Relaxed structures from a DFT study of one added water molecule (whole or as two hydroxyls) in amorphous InGaZnO4 of low density (5.53 g/cm³)

They can include metastable forms and reference structures, such as a clean host or a free molecule. Learned potentials proposed many of the starting structures, and made any amorphous part.

A periodic cell (Ga24H2In24O97Zn24), relaxed in r2SCAN:
171
Lattice="13.157 0 0 0 13.157 0 0 0 13.157" pbc="T T T"
O 10.477 9.768 0.072
O 7.925 12.166 0.111
In 4.633 8.301 0.289
Zn 3.586 12.911 0.33
O 2.519 4.702 0.367
O 8.902 4.887 0.398
Zn 0.349 13.139 0.377
O 3.295 1.595 0.721
O 6.467 1.651 0.737
Zn 4.944 2.791 0.738
In 2.151 10.317 0.706
Ga 9.443 13.082 0.72
In 7.911 3.118 0.785
O 10.85 6.897 0.926
Zn 9.447 8.304 0.964
In 6.205 11.333 1.021
In 6.77 6.206 1.12
Ga 11.993 10.227 1.057
O 0.938 6.589 1.513
H 2.123 7.735 1.474
O 2.887 8.397 1.524
O 3.991 11.366 1.474
O 12.416 11.965 1.503
O 5.943 4.331 1.694
Ga 0.01 2.495 1.813
In 10.517 4.84 1.753
O 11.469 2.955 2.023
Ga 2.041 5.208 2.101
O 5.647 7.835 2.113
Zn 12.402 7.224 2.282
O 9.848 0.271 2.407
O 0.879 0.941 2.382
Zn 2.592 1.905 2.515
O 11.938 9.12 2.568
O 1.413 10.662 2.621
O 1.331 3.577 2.712
O 7.98 6.394 2.733
O 8.884 3.607 2.793
O 9.066 8.96 2.758
O 6.663 10.806 2.917
Zn 10.105 2.075 3.063
O 3.526 5.739 3.067
O 4.239 2.745 3.18
Ga 4.891 4.488 3.227
O 11.73 5.631 3.289
In 3.986 7.92 3.444
Zn 3.641 11.771 3.373
In 0.256 12.305 3.373
In 7.358 8.242 3.648
Ga 10.539 9.339 3.781
O 4.984 13.116 3.901
O 1.948 7.897 4.131
Ga 1.76 9.757 4.187
Ga 6.576 12.107 4.183
Zn 9.898 12.68 4.183
In 7.997 5.003 4.265
O 3.614 9.988 4.286
O 2.148 12.546 4.427
Ga 4.642 1.619 4.625
O 5.844 4.969 4.713
O 10.151 10.869 4.708
O 7.999 13.115 4.701
Ga 12.335 4.828 4.819
O 5.608 8.231 4.843
O 12.047 12.969 4.844
O 10.147 1.616 4.947
Zn 1.493 3.277 4.885
O 12.708 2.973 5.124
O 1.038 5.168 5.229
O 0.407 10.405 5.201
O 8.143 6.912 5.323
O 11.053 8.348 5.253
O 2.87 1.99 5.374
Ga 1.905 6.796 5.622
In 8.188 1.785 5.682
O 5.991 2.036 5.723
Zn 4.927 9.909 5.742
O 6.323 11.166 5.727
Ga 11.819 1.462 5.805
Zn 5.524 6.603 5.838
Ga 2.195 0.334 5.963
O 8.11 3.833 5.963
Zn 12.682 8.944 6.09
O 11.457 5.578 6.231
O 3.583 6.696 6.33
Zn 12.852 11.85 6.319
In 9.895 7.013 6.397
Zn 10.078 10.429 6.53
O 0.684 7.607 6.726
O 0.553 0.377 6.82
H 3.498 3.394 6.91
In 6.149 3.812 6.864
Zn 7.179 12.248 6.998
O 4.104 3.89 7.476
O 11.911 10.558 7.497
O 8.143 0.825 7.55
O 11.154 1.412 7.595
O 5.984 5.883 7.615
O 4.394 10.259 7.612
O 3.078 13.133 7.568
In 13.011 5.926 7.666
O 9.673 8.809 7.674
O 8.737 11.292 7.748
O 6.909 8.544 8.076
O 9.025 6.037 8.16
In 3.738 5.901 8.302
Ga 4.303 11.973 8.31
Zn 9.665 13.128 8.316
O 5.925 12.793 8.422
O 1.68 5.518 8.514
Ga 7.353 6.732 8.498
O 0.574 2.56 8.592
Ga 8.316 9.711 8.602
O 6.666 2.975 8.716
O 11.672 7.137 8.717
Ga 11.892 2.634 8.764
O 11.732 4.474 8.804
Zn 11.29 8.966 8.784
Ga 5.208 9.078 8.753
In 1.488 0.738 8.854
Ga 6.907 1.141 9.035
Ga 10.519 5.795 9.22
Zn 12.213 11.544 9.217
O 3.93 7.881 9.321
Zn 1.442 3.971 9.508
O 0.611 12.341 9.813
O 10.574 12.393 9.818
O 3.652 11.799 10.076
O 4.281 5.081 10.157
O 5.975 9.857 10.199
O 7.217 6.856 10.32
O 8.184 0.632 10.358
O 1.384 9.377 10.44
O 8.783 9.684 10.408
O 11.765 9.877 10.442
O 11.439 2.309 10.549
In 5.619 3.508 10.454
O 5.696 1.398 10.612
O 2.558 1.516 10.561
Ga 2.841 8.31 10.749
Zn 4.099 0.419 10.778
Zn 1.854 11.329 10.827
O 10.108 5.945 11.002
In 10.095 0.921 11.151
O 1.016 4.055 11.337
In 7.244 8.685 11.43
Ga 13.044 8.982 11.439
Zn 4.879 10.817 11.43
In 10.147 10.873 11.457
In 8.179 5.591 11.678
O 12.721 7.191 11.682
O 7.158 3.848 11.818
O 2.624 6.79 11.769
Zn 12.418 3.213 11.906
Ga 3.924 5.394 12.006
In 6.996 0.626 12.147
O 3.471 9.502 12.122
O 4.299 3.527 12.185
In 2.298 2.67 12.322
Ga 11.247 6.322 12.381
O 5.206 12.49 12.418
O 10.659 12.587 12.543
In 0.919 5.82 12.595
O 1.868 12.126 12.729
O 5.265 6.453 12.759
O 6.113 9.678 12.915
O 9.079 1.573 12.96
O 12.096 4.783 13.004
O 8.041 7.451 12.955
O 0.311 1.979 13.148
O 0.249 9.642 13.126

A periodic cell (Ga24H2In24O97Zn24), relaxed in HSE06:
171
Lattice="13.157 0 0 0 13.157 0 0 0 13.157" pbc="T T T"
O 10.452 9.779 0.1
O 7.912 12.184 0.097
O 9.091 4.791 0.305
In 4.602 8.36 0.304
Zn 3.578 12.92 0.32
O 2.502 4.698 0.37
Zn 0.349 13.14 0.369
O 3.332 1.625 0.682
O 6.497 1.711 0.689
Zn 4.973 2.844 0.658
In 7.968 3.135 0.739
In 2.119 10.339 0.733
Ga 9.435 13.077 0.703
O 10.856 6.888 0.924
Zn 9.446 8.282 0.987
In 6.194 11.357 0.996
In 6.655 6.234 1.107
Ga 11.975 10.239 1.073
O 0.945 6.596 1.514
H 2.113 7.752 1.478
O 2.864 8.423 1.529
O 3.959 11.377 1.468
O 12.43 11.97 1.51
O 5.891 4.356 1.674
In 10.578 4.807 1.744
Ga 0.042 2.487 1.811
O 11.507 2.937 2.05
Ga 2.041 5.213 2.098
O 5.615 7.858 2.114
Zn 12.398 7.225 2.271
O 9.862 0.258 2.38
O 0.926 0.94 2.365
Zn 2.631 1.938 2.47
O 11.899 9.122 2.573
O 1.392 10.664 2.649
O 1.343 3.576 2.711
O 7.914 6.33 2.679
O 8.895 3.602 2.756
O 9.037 8.921 2.793
O 6.631 10.914 2.885
Zn 10.104 2.058 3.047
O 3.521 5.758 3.064
O 4.216 2.773 3.241
Ga 4.874 4.498 3.225
O 11.732 5.624 3.293
In 3.982 7.94 3.447
Zn 3.651 11.785 3.379
In 0.274 12.336 3.369
In 7.373 8.13 3.668
Ga 10.514 9.345 3.795
O 4.946 0.009 3.917
In 7.995 4.954 4.225
O 1.976 7.918 4.161
Ga 1.781 9.78 4.213
Ga 6.545 12.176 4.169
Zn 9.858 12.672 4.156
O 3.634 9.993 4.282
O 2.14 12.523 4.455
O 7.98 0.014 4.642
Ga 4.62 1.65 4.674
O 5.857 4.971 4.688
O 10.142 10.878 4.715
Ga 12.344 4.828 4.821
O 5.626 8.208 4.841
O 12.081 12.978 4.844
O 10.136 1.6 4.935
Zn 1.489 3.268 4.894
O 12.7 2.977 5.144
O 1.043 5.168 5.206
O 8.211 6.85 5.263
O 11.028 8.379 5.285
O 0.439 10.376 5.253
O 2.854 1.982 5.421
Ga 1.906 6.785 5.62
In 8.184 1.772 5.692
Zn 4.965 9.914 5.729
O 6.296 11.234 5.711
Ga 11.796 1.462 5.791
O 5.985 2.045 5.758
Zn 5.488 6.567 5.83
O 8.108 3.812 5.934
Ga 2.193 0.318 5.985
Zn 12.692 8.921 6.093
O 11.478 5.595 6.23
O 3.574 6.678 6.342
Zn 12.861 11.833 6.316
In 9.905 6.997 6.396
Zn 10.085 10.398 6.538
O 0.688 7.58 6.729
O 0.568 0.337 6.857
H 3.535 3.373 6.935
In 6.182 3.813 6.883
Zn 7.158 12.228 7.037
O 8.132 0.807 7.548
O 4.138 3.9 7.47
O 11.902 10.554 7.517
O 11.141 1.405 7.58
O 6.013 5.88 7.603
O 4.432 10.258 7.612
O 3.085 13.126 7.586
In 13.015 5.92 7.675
O 9.673 8.784 7.698
O 8.724 11.263 7.748
O 6.913 8.536 8.102
O 9.036 6.037 8.155
In 3.729 5.892 8.298
Ga 4.304 11.964 8.315
Zn 9.661 13.107 8.307
O 1.683 5.466 8.482
Ga 7.363 6.724 8.512
O 5.918 12.798 8.461
O 0.545 2.515 8.611
Ga 8.327 9.691 8.622
O 6.697 2.985 8.732
O 11.694 7.122 8.732
Ga 11.871 2.618 8.762
O 11.723 4.458 8.786
Zn 11.309 8.953 8.785
Ga 5.203 9.061 8.76
In 1.481 0.714 8.862
Ga 6.914 1.148 9.042
Ga 10.527 5.788 9.214
Zn 12.204 11.532 9.241
O 3.896 7.888 9.298
Zn 1.407 3.939 9.494
O 0.602 12.335 9.831
O 10.556 12.38 9.823
O 4.372 5.136 10.126
O 3.654 11.807 10.079
O 5.941 9.81 10.227
O 7.265 6.854 10.333
O 8.184 0.653 10.364
O 8.749 9.695 10.437
O 11.416 2.304 10.549
In 5.659 3.54 10.457
O 1.365 9.375 10.453
O 11.748 9.859 10.464
O 5.707 1.433 10.624
O 2.552 1.514 10.556
Zn 4.114 0.444 10.739
Ga 2.826 8.313 10.739
Zn 1.854 11.326 10.833
O 10.134 5.959 10.992
In 10.096 0.9 11.146
O 1.02 4.051 11.329
In 7.224 8.668 11.446
Zn 4.865 10.822 11.429
Ga 13.037 8.977 11.461
In 10.139 10.851 11.47
In 8.231 5.617 11.712
O 2.593 6.768 11.71
O 12.728 7.192 11.718
Zn 12.426 3.2 11.901
O 7.12 3.944 11.876
Ga 3.927 5.434 11.945
In 6.998 0.628 12.141
O 4.271 3.575 12.129
O 3.447 9.504 12.117
In 2.302 2.683 12.305
Ga 11.259 6.296 12.391
O 5.21 12.496 12.419
O 10.645 12.566 12.531
In 0.926 5.809 12.598
O 5.204 6.523 12.748
O 1.865 12.124 12.735
O 9.096 1.562 12.941
O 6.111 9.683 12.925
O 12.135 4.778 13.006
O 8.008 7.42 12.981
O 0.325 1.978 13.147
O 0.23 9.664 13.138

A periodic cell (Ga24H2In24O97Zn24), relaxed in r2SCAN:
171
Lattice="13.157 0 0 0 13.157 0 0 0 13.157" pbc="T T T"
O 10.482 9.785 0.09
O 7.91 12.187 0.09
In 4.702 8.319 0.302
Zn 3.56 12.923 0.321
O 2.566 4.766 0.364
O 8.813 4.92 0.398
Zn 0.366 13.12 0.395
O 3.297 1.619 0.704
O 6.458 1.657 0.708
Zn 4.944 2.805 0.737
Ga 9.43 13.086 0.717
In 7.911 3.106 0.78
In 2.202 10.236 0.76
O 10.815 6.905 0.91
Zn 9.44 8.328 0.981
In 6.19 11.374 1.022
In 6.838 6.191 1.121
Ga 12.007 10.228 1.077
O 0.745 6.399 1.54
O 3.081 8.499 1.516
O 4.028 11.46 1.5
O 12.396 11.975 1.523
O 5.95 4.335 1.699
In 10.499 4.848 1.712
Ga 0.024 2.507 1.795
O 11.486 2.973 2.021
Ga 2.049 5.26 2.106
O 5.774 7.789 2.127
Zn 12.343 7.209 2.308
O 9.793 0.272 2.414
O 0.881 0.945 2.36
Zn 2.603 1.901 2.496
O 11.937 9.116 2.586
O 1.42 10.691 2.65
O 1.371 3.567 2.69
O 8.083 6.39 2.729
O 8.883 3.575 2.758
O 9.069 8.973 2.784
O 6.692 10.801 2.897
Zn 10.131 2.072 3.044
O 3.528 5.735 3.107
O 4.253 2.736 3.184
Ga 4.898 4.494 3.225
O 11.584 5.642 3.341
In 3.979 7.976 3.331
Zn 3.628 11.8 3.385
In 0.262 12.323 3.377
In 7.351 8.229 3.644
Ga 10.545 9.341 3.802
O 5.014 13.09 3.966
In 8.05 5.007 4.234
O 1.983 7.907 4.159
Ga 1.765 9.757 4.199
Ga 6.601 12.057 4.194
Zn 9.906 12.676 4.184
O 3.603 10.043 4.311
O 2.151 12.642 4.418
Ga 4.675 1.61 4.612
O 5.879 4.969 4.712
O 10.176 10.876 4.726
Zn 1.452 3.27 4.795
Ga 12.281 4.825 4.817
O 5.545 8.225 4.825
O 8.005 13.072 4.773
O 10.157 1.601 4.927
O 12.059 12.97 4.853
O 12.687 2.971 5.107
O 0.997 5.163 5.184
O 0.438 10.407 5.246
O 11.068 8.353 5.279
O 2.89 2.041 5.415
O 8.098 6.914 5.352
Ga 1.884 6.767 5.589
In 8.213 1.781 5.667
O 6.022 2.076 5.697
Zn 4.92 9.927 5.727
O 6.404 11.074 5.723
Ga 11.82 1.46 5.812
Zn 5.539 6.626 5.82
O 8.185 3.842 5.932
Ga 2.18 0.376 5.98
Zn 12.698 8.949 6.126
O 11.441 5.577 6.254
O 3.545 6.417 6.332
Zn 12.854 11.854 6.33
H 3.661 4.739 6.407
In 9.881 7.028 6.398
H 3.509 3.132 6.505
Zn 10.081 10.446 6.548
O 0.716 7.597 6.738
O 0.538 0.399 6.837
In 6.234 3.869 6.784
O 3.957 3.928 6.915
Zn 7.199 12.261 6.955
O 11.913 10.562 7.515
O 3.071 0.04 7.58
O 8.142 0.872 7.553
O 11.142 1.439 7.592
O 5.923 5.88 7.623
O 4.376 10.299 7.597
In 13.002 5.933 7.672
O 9.649 8.824 7.675
O 8.738 11.319 7.761
O 6.892 8.561 8.052
O 8.985 6.035 8.153
Ga 4.285 12.014 8.303
Zn 9.637 13.146 8.345
In 3.699 6.082 8.438
O 5.918 12.814 8.354
O 1.691 5.503 8.496
Ga 7.322 6.754 8.486
O 0.57 2.587 8.614
O 6.479 2.974 8.633
Ga 8.298 9.737 8.603
O 11.639 7.152 8.682
Ga 11.885 2.652 8.765
O 11.727 4.495 8.824
Zn 11.252 8.98 8.812
Ga 5.232 9.17 8.75
In 1.47 0.758 8.882
Ga 6.871 1.158 8.997
Ga 10.494 5.81 9.208
Zn 12.219 11.55 9.233
O 3.941 7.985 9.342
Zn 1.415 4.002 9.553
O 0.614 12.351 9.84
O 10.574 12.402 9.825
O 4.212 5.045 10.138
O 3.646 11.82 10.062
O 6.051 9.947 10.162
O 8.18 0.679 10.323
O 7.163 6.888 10.305
O 1.367 9.396 10.45
O 8.817 9.678 10.396
O 11.437 2.312 10.544
In 5.6 3.513 10.463
O 11.764 9.888 10.454
O 5.688 1.403 10.579
O 2.564 1.551 10.565
Zn 4.087 0.428 10.806
Ga 2.832 8.358 10.794
Zn 1.858 11.335 10.866
O 10.068 5.997 10.979
In 10.09 0.93 11.149
O 0.994 4.091 11.379
In 7.262 8.72 11.425
Zn 4.901 10.842 11.414
Ga 13.039 8.997 11.464
In 10.154 10.88 11.473
O 7.2 3.825 11.73
In 8.142 5.617 11.65
O 2.596 6.78 11.7
O 12.703 7.202 11.675
Zn 12.397 3.219 11.913
In 6.992 0.639 12.115
Ga 3.902 5.417 12.05
O 3.522 9.534 12.081
O 4.307 3.546 12.184
In 2.292 2.701 12.327
Ga 11.217 6.345 12.362
O 5.186 12.529 12.384
O 10.653 12.601 12.546
In 0.899 5.861 12.638
O 5.295 6.45 12.742
O 1.872 12.082 12.768
O 8.053 7.479 12.934
O 6.141 9.725 12.895
O 9.081 1.583 12.955
O 11.995 4.774 12.977
O 0.316 1.982 13.136
O 0.257 9.653 13.144

A periodic cell (Ga24H2In24O97Zn24), relaxed in HSE06:
171
Lattice="13.157 0 0 0 13.157 0 0 0 13.157" pbc="T T T"
O 0.252 9.665 0.002
O 10.473 9.797 0.108
O 7.886 12.215 0.077
In 4.698 8.349 0.318
Zn 3.554 12.932 0.314
O 2.566 4.774 0.357
O 8.864 4.899 0.379
Zn 0.371 13.121 0.391
O 3.312 1.641 0.676
O 6.472 1.698 0.67
Zn 4.957 2.84 0.688
Ga 9.411 13.091 0.701
In 7.935 3.115 0.753
In 2.189 10.253 0.785
O 10.808 6.891 0.907
Zn 9.441 8.324 0.994
In 6.175 11.396 1
In 6.795 6.199 1.106
Ga 12.003 10.236 1.092
O 0.749 6.399 1.531
O 3.091 8.533 1.529
O 4.009 11.475 1.496
O 12.411 11.978 1.529
O 5.927 4.353 1.682
In 10.514 4.831 1.71
Ga 0.036 2.508 1.787
O 11.503 2.971 2.027
Ga 2.053 5.266 2.096
O 5.769 7.794 2.136
Zn 12.335 7.2 2.292
O 9.81 0.262 2.387
O 0.905 0.953 2.351
Zn 2.623 1.936 2.462
O 11.903 9.11 2.585
O 1.373 3.572 2.678
O 8.885 3.566 2.739
O 8.038 6.335 2.709
O 1.399 10.686 2.671
O 9.043 8.935 2.815
O 6.687 10.9 2.864
Zn 10.131 2.059 3.027
O 3.528 5.75 3.094
O 4.24 2.765 3.212
Ga 4.893 4.509 3.215
O 11.576 5.632 3.34
In 3.986 7.993 3.331
Zn 3.643 11.813 3.391
In 0.279 12.349 3.369
In 7.361 8.132 3.662
Ga 10.525 9.344 3.809
O 4.992 13.137 3.961
In 8.044 4.968 4.219
O 2.023 7.924 4.194
Ga 1.791 9.776 4.218
Ga 6.58 12.118 4.178
Zn 9.869 12.667 4.157
O 3.628 10.049 4.302
O 2.147 12.622 4.435
Ga 4.663 1.641 4.63
O 5.882 4.966 4.699
O 10.18 10.885 4.726
O 7.994 13.116 4.731
Zn 1.443 3.268 4.793
Ga 12.284 4.833 4.819
O 5.559 8.203 4.831
O 10.147 1.59 4.914
O 12.095 12.981 4.853
O 12.676 2.98 5.121
O 0.998 5.166 5.155
O 8.15 6.869 5.318
O 11.048 8.382 5.304
O 0.479 10.382 5.295
O 2.879 2.036 5.426
Ga 1.884 6.754 5.59
In 8.213 1.772 5.678
O 6.017 2.086 5.711
Zn 4.949 9.926 5.718
O 6.37 11.142 5.704
Ga 11.799 1.462 5.793
Zn 5.491 6.594 5.819
O 8.177 3.823 5.918
Ga 2.189 0.364 5.99
Zn 12.712 8.931 6.123
O 11.46 5.603 6.254
Zn 12.874 11.844 6.326
H 3.661 4.721 6.44
O 3.531 6.386 6.358
In 9.888 7.021 6.398
H 3.515 3.12 6.508
Zn 10.098 10.42 6.55
O 0.718 7.57 6.742
In 6.246 3.866 6.795
O 0.567 0.366 6.865
O 3.966 3.905 6.922
Zn 7.185 12.246 6.985
O 11.913 10.562 7.531
O 3.089 0.037 7.586
O 8.135 0.855 7.552
O 11.138 1.431 7.575
O 5.941 5.872 7.617
O 4.406 10.293 7.599
In 12.999 5.934 7.688
O 9.662 8.803 7.696
O 8.734 11.293 7.752
O 6.901 8.556 8.074
O 8.997 6.041 8.153
Ga 4.29 12.003 8.303
Zn 9.636 13.126 8.333
O 5.917 12.811 8.388
O 1.684 5.47 8.488
In 3.672 6.089 8.453
Ga 7.328 6.746 8.493
O 0.547 2.547 8.636
O 6.496 2.981 8.639
Ga 8.319 9.719 8.615
O 11.663 7.137 8.722
Ga 11.868 2.635 8.763
O 11.714 4.478 8.8
Zn 11.284 8.971 8.811
Ga 5.232 9.156 8.758
In 1.474 0.736 8.879
Ga 6.874 1.164 9.001
Ga 10.499 5.8 9.207
O 3.915 7.992 9.328
Zn 12.212 11.548 9.254
Zn 1.389 3.972 9.543
O 0.612 12.351 9.846
O 10.56 12.398 9.83
O 4.26 5.079 10.126
O 3.645 11.821 10.059
O 6.024 9.911 10.187
O 8.174 0.7 10.33
O 7.198 6.892 10.311
O 8.792 9.697 10.418
O 11.41 2.309 10.542
In 5.619 3.534 10.457
O 1.359 9.392 10.47
O 11.758 9.877 10.474
O 5.692 1.43 10.581
O 2.559 1.545 10.558
Zn 4.098 0.437 10.773
Ga 2.826 8.359 10.8
Zn 1.856 11.335 10.868
O 10.085 5.98 10.98
In 10.081 0.92 11.145
O 0.999 4.085 11.375
In 7.251 8.715 11.435
Zn 4.885 10.842 11.416
Ga 13.037 8.996 11.488
In 10.154 10.866 11.48
O 7.182 3.881 11.742
In 8.17 5.633 11.663
O 2.576 6.766 11.668
O 12.708 7.205 11.708
Zn 12.402 3.206 11.907
Ga 3.899 5.436 12.031
In 6.982 0.647 12.105
O 4.289 3.57 12.146
O 3.517 9.524 12.087
In 2.297 2.703 12.306
Ga 11.227 6.329 12.368
O 5.181 12.537 12.376
O 10.625 12.59 12.534
In 0.902 5.85 12.636
O 5.262 6.485 12.749
O 1.872 12.076 12.774
O 9.092 1.589 12.945
O 8.033 7.469 12.942
O 6.142 9.728 12.906
O 12.015 4.769 12.974
O 0.327 1.983 13.133
